Relaxed structures: Ti6N

In Ti6N, every N atom was replaced by C, P or As. Each began in the structure of Ti6N, and the atoms and the lattice relaxed within its symmetry.

Ti6N (P-31m), relaxed in MS0 (VASP):
{"group": "P-31m", "cell": {"a": 5.116, "c": 4.772}, "sites": [["N", "1a", 0, 0, 0], ["Ti", "6k", 0, 0.3281, 0.2612]]}

Ti6P (P-31m), relaxed in PBEsol (our DFT code):
{"group": "P-31m", "cell": {"a": 5.195, "c": 5.129}, "sites": [["P", "1a", 0, 0, 0], ["Ti", "6k", 0, 0.3522, 0.2843]]}

Ti6P (P-31m), relaxed in MS0 (VASP):
{"group": "P-31m", "cell": {"a": 5.256, "c": 5.199}, "sites": [["P", "1a", 0, 0, 0], ["Ti", "6k", 0, 0.3502, 0.2865]]}

Ti6P (P-31m), relaxed in HSE06 (our DFT code):
{"group": "P-31m", "cell": {"a": 5.231, "c": 5.158}, "sites": [["P", "1a", 0, 0, 0], ["Ti", "6k", 0, 0.3484, 0.2873]]}

Ti6As (P-31m), relaxed in PBEsol (our DFT code):
{"group": "P-31m", "cell": {"a": 5.218, "c": 5.337}, "sites": [["As", "1a", 0, 0, 0], ["Ti", "6k", 0, 0.3544, 0.2961]]}

Ti6As (P-31m), relaxed in MS0 (VASP):
{"group": "P-31m", "cell": {"a": 5.28, "c": 5.379}, "sites": [["As", "1a", 0, 0, 0], ["Ti", "6k", 0, 0.3529, 0.2959]]}

Ti6As (P-31m), relaxed in HSE06 (our DFT code):
{"group": "P-31m", "cell": {"a": 5.256, "c": 5.362}, "sites": [["As", "1a", 0, 0, 0], ["Ti", "6k", 0, 0.3508, 0.2981]]}

Ti6As (P-31m), relaxed in LDA (CP2K):
{"group": "P-31m", "cell": {"a": 5.157, "c": 5.286}, "sites": [["As", "1a", 0, 0, 0], ["Ti", "6k", 0, 0.3574, 0.2944]]}

Ti6C (P-31m), held on the lattice of Ti6N, relaxed in r2SCAN (our DFT code):
{"group": "P-31m", "cell": {"a": 5.115, "c": 4.752}, "sites": [["C", "1a", 0, 0, 0], ["Ti", "6k", 0, 0.3293, 0.2604]]}

Ti6C (P-31m), held on the lattice of Ti6N, relaxed in PBEsol (our DFT code):
{"group": "P-31m", "cell": {"a": 5.066, "c": 4.709}, "sites": [["C", "1a", 0, 0, 0], ["Ti", "6k", 0, 0.3303, 0.2598]]}

Ti6C (P-31m), held on the lattice of Ti6N, relaxed in MS0 (VASP):
{"group": "P-31m", "cell": {"a": 5.117, "c": 4.772}, "sites": [["C", "1a", 0, 0, 0], ["Ti", "6k", 0, 0.3301, 0.2628]]}

Ti6C (P-31m), held on the lattice of Ti6N, relaxed in HSE06 (our DFT code):
{"group": "P-31m", "cell": {"a": 5.091, "c": 4.732}, "sites": [["C", "1a", 0, 0, 0], ["Ti", "6k", 0, 0.3289, 0.2623]]}
